Relaxed structures: P21/m ZrTe3(10-1) on P63/mmc MoTe2(0001)

3 cells of ZrTe3(10-1) on 12 of MoTe2(0001), with [101] along [1-210]; the film is strained by +3.1% and −4.1% in the plane and +0.9% along its normal. The learned potential PET-MAD placed the film on the substrate, for up to three pairs of terminations. DFT then relaxed up to 6 Å on each side of the interface, with the rest of the substrate held and the rest of the film rigid, and the same atoms of each slab alone.

The interface (48 Mo, 150 Te and 18 Zr atoms), relaxed in r2SCAN+rVV10:
216
Lattice="-5.3187 -9.2123 0 10.6375 -6.1415 0 0 0 56" pbc="T T F"
Te 1.768 -11.26 6.913
Te 5.314 -11.26 6.913
Te -3.551 -8.189 6.913
Te -0.005 -8.189 6.913
Te 3.541 -8.189 6.913
Te 7.087 -8.189 6.913
Te -1.778 -5.118 6.913
Te 1.768 -5.118 6.913
Te 5.314 -5.118 6.913
Te 8.86 -5.118 6.913
Te -0.005 -2.047 6.913
Te 3.541 -2.047 6.913
Mo 5.312 -13.306 8.702
Mo -0.007 -10.235 8.702
Mo 3.539 -10.235 8.702
Mo 7.085 -10.235 8.702
Mo -1.78 -7.164 8.702
Mo 1.766 -7.164 8.702
Mo 5.312 -7.164 8.702
Mo 8.858 -7.164 8.702
Mo -0.007 -4.094 8.702
Mo 3.539 -4.094 8.702
Mo 7.085 -4.094 8.702
Mo 1.766 -1.023 8.702
Te 1.767 -11.26 10.496
Te 5.313 -11.26 10.496
Te -3.552 -8.189 10.496
Te -0.006 -8.189 10.496
Te 3.54 -8.189 10.496
Te 7.086 -8.189 10.496
Te -1.779 -5.118 10.496
Te 1.767 -5.118 10.496
Te 5.313 -5.118 10.496
Te 8.859 -5.118 10.496
Te -0.006 -2.047 10.496
Te 3.54 -2.047 10.496
Te 5.319 -13.307 13.974
Te 0 -10.236 13.974
Te 3.546 -10.236 13.974
Te 7.092 -10.236 13.974
Te -1.773 -7.165 13.974
Te 1.773 -7.165 13.974
Te 5.319 -7.165 13.974
Te 8.865 -7.165 13.974
Te 0 -4.094 13.974
Te 3.546 -4.094 13.974
Te 7.092 -4.094 13.974
Te 1.773 -1.024 13.974
Mo 1.773 -11.26 15.769
Mo 5.319 -11.26 15.769
Mo -3.546 -8.189 15.769
Mo 0 -8.189 15.769
Mo 3.546 -8.189 15.769
Mo 7.092 -8.189 15.769
Mo -1.773 -5.118 15.769
Mo 1.773 -5.118 15.769
Mo 5.319 -5.118 15.769
Mo 8.865 -5.118 15.769
Mo 0 -2.047 15.769
Mo 3.546 -2.047 15.769
Te 5.319 -13.307 17.565
Te 0 -10.236 17.565
Te 3.546 -10.236 17.565
Te 7.092 -10.236 17.565
Te -1.773 -7.165 17.565
Te 1.773 -7.165 17.565
Te 5.319 -7.165 17.565
Te 8.865 -7.165 17.565
Te 0 -4.094 17.565
Te 3.546 -4.094 17.565
Te 7.092 -4.094 17.565
Te 1.773 -1.024 17.565
Te 1.773 -11.26 21.094
Te 5.319 -11.26 21.094
Te -3.546 -8.189 21.094
Te 0 -8.189 21.094
Te 3.546 -8.189 21.094
Te 7.092 -8.189 21.094
Te -1.773 -5.118 21.094
Te 1.773 -5.118 21.094
Te 5.319 -5.118 21.094
Te 8.865 -5.118 21.094
Te 0 -2.047 21.094
Te 3.546 -2.047 21.094
Mo 5.319 -13.307 22.889
Mo 0 -10.236 22.889
Mo 3.546 -10.236 22.889
Mo 7.092 -10.236 22.889
Mo -1.773 -7.165 22.889
Mo 1.773 -7.165 22.889
Mo 5.319 -7.165 22.889
Mo 8.865 -7.165 22.889
Mo 0 -4.094 22.889
Mo 3.546 -4.094 22.889
Mo 7.092 -4.094 22.889
Mo 1.773 -1.024 22.889
Te 1.773 -11.26 24.684
Te 5.319 -11.26 24.684
Te -3.546 -8.189 24.684
Te 0 -8.189 24.684
Te 3.546 -8.189 24.684
Te 7.092 -8.189 24.684
Te -1.773 -5.118 24.684
Te 1.773 -5.118 24.684
Te 5.319 -5.118 24.684
Te 8.865 -5.118 24.684
Te 0 -2.047 24.684
Te 3.546 -2.047 24.684
Te 5.311 -13.291 28.142
Te 8.854 -7.162 28.135
Te 1.766 -13.297 28.162
Te -3.548 -10.221 28.153
Te -0.014 -10.234 28.172
Te 3.53 -10.22 28.159
Te 7.082 -10.237 28.154
Te -1.766 -7.157 28.153
Te 1.762 -7.159 28.165
Te 5.303 -7.143 28.162
Te 0.001 -4.093 28.158
Te 3.54 -4.086 28.171
Mo 3.553 -14.333 29.935
Mo 5.299 -11.251 29.947
Mo -3.552 -8.158 29.935
Mo 7.081 -8.185 29.933
Mo -0.011 -2.034 29.933
Mo 1.768 -11.25 29.957
Mo -0.006 -8.185 29.962
Mo 3.534 -8.173 29.955
Mo -1.775 -5.115 29.95
Mo 1.77 -5.116 29.961
Mo 5.315 -5.099 29.968
Mo 3.527 -2.043 29.965
Te 1.804 -13.305 31.736
Te 5.31 -13.295 31.743
Te -3.575 -10.196 31.717
Te 3.534 -10.216 31.744
Te 7.079 -10.229 31.725
Te -1.776 -7.157 31.747
Te 5.32 -7.157 31.739
Te 8.847 -7.172 31.72
Te -0.006 -4.079 31.731
Te -0.015 -10.24 31.753
Te 1.766 -7.16 31.761
Te 3.531 -4.09 31.769
Te 7.484 -9.207 35.205
Te 3.953 -7.162 35.2
Te 9.389 -5.892 35.206
Te 0.37 -5.084 35.185
Te 5.816 -3.85 35.227
Te 2.308 -1.829 35.243
Te 3.845 -11.457 35.447
Te 0.31 -9.336 35.425
Te -3.286 -7.337 35.444
Zr 6.694 -6.455 36.205
Zr 3.139 -4.443 36.205
Zr -0.388 -2.368 36.212
Zr 5.123 -13.286 37.431
Zr 1.58 -11.23 37.41
Zr -1.964 -9.184 37.415
Te 4.382 -10.472 37.946
Te 7.814 -8.611 37.898
Te 4.257 -6.592 37.905
Te -2.709 -6.376 37.943
Te 0.715 -4.557 37.901
Te 0.831 -8.432 37.957
Te 7.705 -4.702 38.391
Te 4.167 -2.66 38.383
Te 0.627 -0.615 38.394
Te 5.234 -13.099 40.583
Te 1.689 -11.052 40.583
Te -1.857 -9.005 40.583
Te 5.044 -9.35 40.884
Te 1.498 -7.302 40.884
Te 8.547 -7.338 40.862
Te -2.047 -5.255 40.884
Te 5.001 -5.291 40.862
Te 1.456 -3.243 40.862
Zr 7.797 -4.558 41.494
Zr 4.251 -2.511 41.494
Zr 0.705 -0.464 41.494
Zr 6.322 -11.216 42.832
Zr 2.776 -9.168 42.832
Zr -0.77 -7.121 42.832
Te 9.082 -6.417 43.436
Te 5.536 -4.369 43.436
Te 1.99 -2.322 43.436
Te 5.566 -8.441 43.474
Te 2.021 -6.394 43.474
Te -1.525 -4.347 43.474
Te 3.565 -11.888 43.743
Te 0.019 -9.841 43.743
Te -3.527 -7.794 43.743
Te 6.392 -11.094 45.914
Te 2.846 -9.047 45.914
Te -0.7 -6.999 45.914
Te 4.391 -14.552 46.355
Te 0.845 -12.504 46.355
Te -2.701 -10.457 46.355
Te 6.284 -7.192 46.392
Te 2.739 -5.145 46.392
Te -0.807 -3.098 46.392
Zr 3.656 -11.735 46.913
Zr 0.11 -9.688 46.913
Zr -3.436 -7.641 46.913
Zr 7.392 -9.361 48.097
Zr 3.846 -7.314 48.097
Zr 0.3 -5.267 48.097
Te 4.969 -13.572 48.859
Te 1.423 -11.525 48.859
Te -2.122 -9.477 48.859
Te 4.705 -9.923 49.136
Te 1.159 -7.875 49.136
Te 6.581 -6.669 49.118
Te -2.387 -5.828 49.136
Te 3.035 -4.622 49.118
Te -0.511 -2.575 49.118

The strained slab of P21/m ZrTe3(10-1) alone (54 Te and 18 Zr atoms), relaxed in r2SCAN+rVV10:
72
Lattice="-5.3187 -9.2123 0 10.6375 -6.1415 0 0 0 28" pbc="T T F"
Te 9.385 -5.893 6.995
Te 5.838 -3.846 6.995
Te 2.293 -1.799 6.995
Te 7.487 -9.182 7.064
Te 3.941 -7.135 7.064
Te 0.395 -5.088 7.065
Te 3.807 -11.466 7.295
Te 0.261 -9.419 7.295
Te -3.284 -7.371 7.295
Zr 6.708 -6.436 8.034
Zr 3.162 -4.389 8.034
Zr -0.383 -2.342 8.034
Zr 5.113 -13.293 9.261
Zr 1.567 -11.246 9.261
Zr -1.978 -9.198 9.261
Te 7.815 -8.611 9.738
Te 4.269 -6.564 9.738
Te 0.723 -4.517 9.738
Te 4.373 -10.478 9.787
Te 0.828 -8.43 9.786
Te -2.718 -6.383 9.786
Te 7.702 -4.715 10.234
Te 4.156 -2.668 10.234
Te 0.61 -0.621 10.234
Te 5.217 -13.117 12.424
Te 1.671 -11.07 12.424
Te -1.875 -9.022 12.424
Te 5.027 -9.367 12.724
Te 8.53 -7.356 12.702
Te 1.481 -7.32 12.724
Te -2.065 -5.273 12.724
Te 4.984 -5.309 12.702
Te 1.438 -3.261 12.702
Zr 7.779 -4.576 13.335
Zr 4.233 -2.529 13.335
Zr 0.688 -0.482 13.335
Zr 6.304 -11.233 14.673
Zr 2.758 -9.186 14.673
Zr -0.788 -7.139 14.673
Te 5.549 -8.459 15.315
Te 2.003 -6.412 15.315
Te 9.064 -6.434 15.277
Te -1.543 -4.365 15.315
Te 5.518 -4.387 15.277
Te 1.972 -2.34 15.277
Te 3.547 -11.906 15.584
Te 0.001 -9.859 15.584
Te -3.545 -7.812 15.584
Te 6.374 -11.112 17.755
Te 2.828 -9.065 17.755
Te -0.718 -7.017 17.755
Te 4.373 -14.569 18.196
Te 0.827 -12.522 18.196
Te -2.719 -10.475 18.196
Te 6.267 -7.21 18.232
Te 2.721 -5.162 18.232
Te -0.825 -3.115 18.232
Zr 3.638 -11.753 18.753
Zr 0.092 -9.706 18.753
Zr -3.454 -7.658 18.753
Zr 7.374 -9.379 19.938
Zr 3.829 -7.332 19.938
Zr 0.283 -5.285 19.938
Te 4.952 -13.59 20.7
Te 1.406 -11.543 20.7
Te -2.14 -9.495 20.7
Te 4.687 -9.941 20.977
Te 1.141 -7.893 20.977
Te 6.564 -6.687 20.959
Te -2.405 -5.846 20.977
Te 3.018 -4.64 20.959
Te -0.528 -2.592 20.959
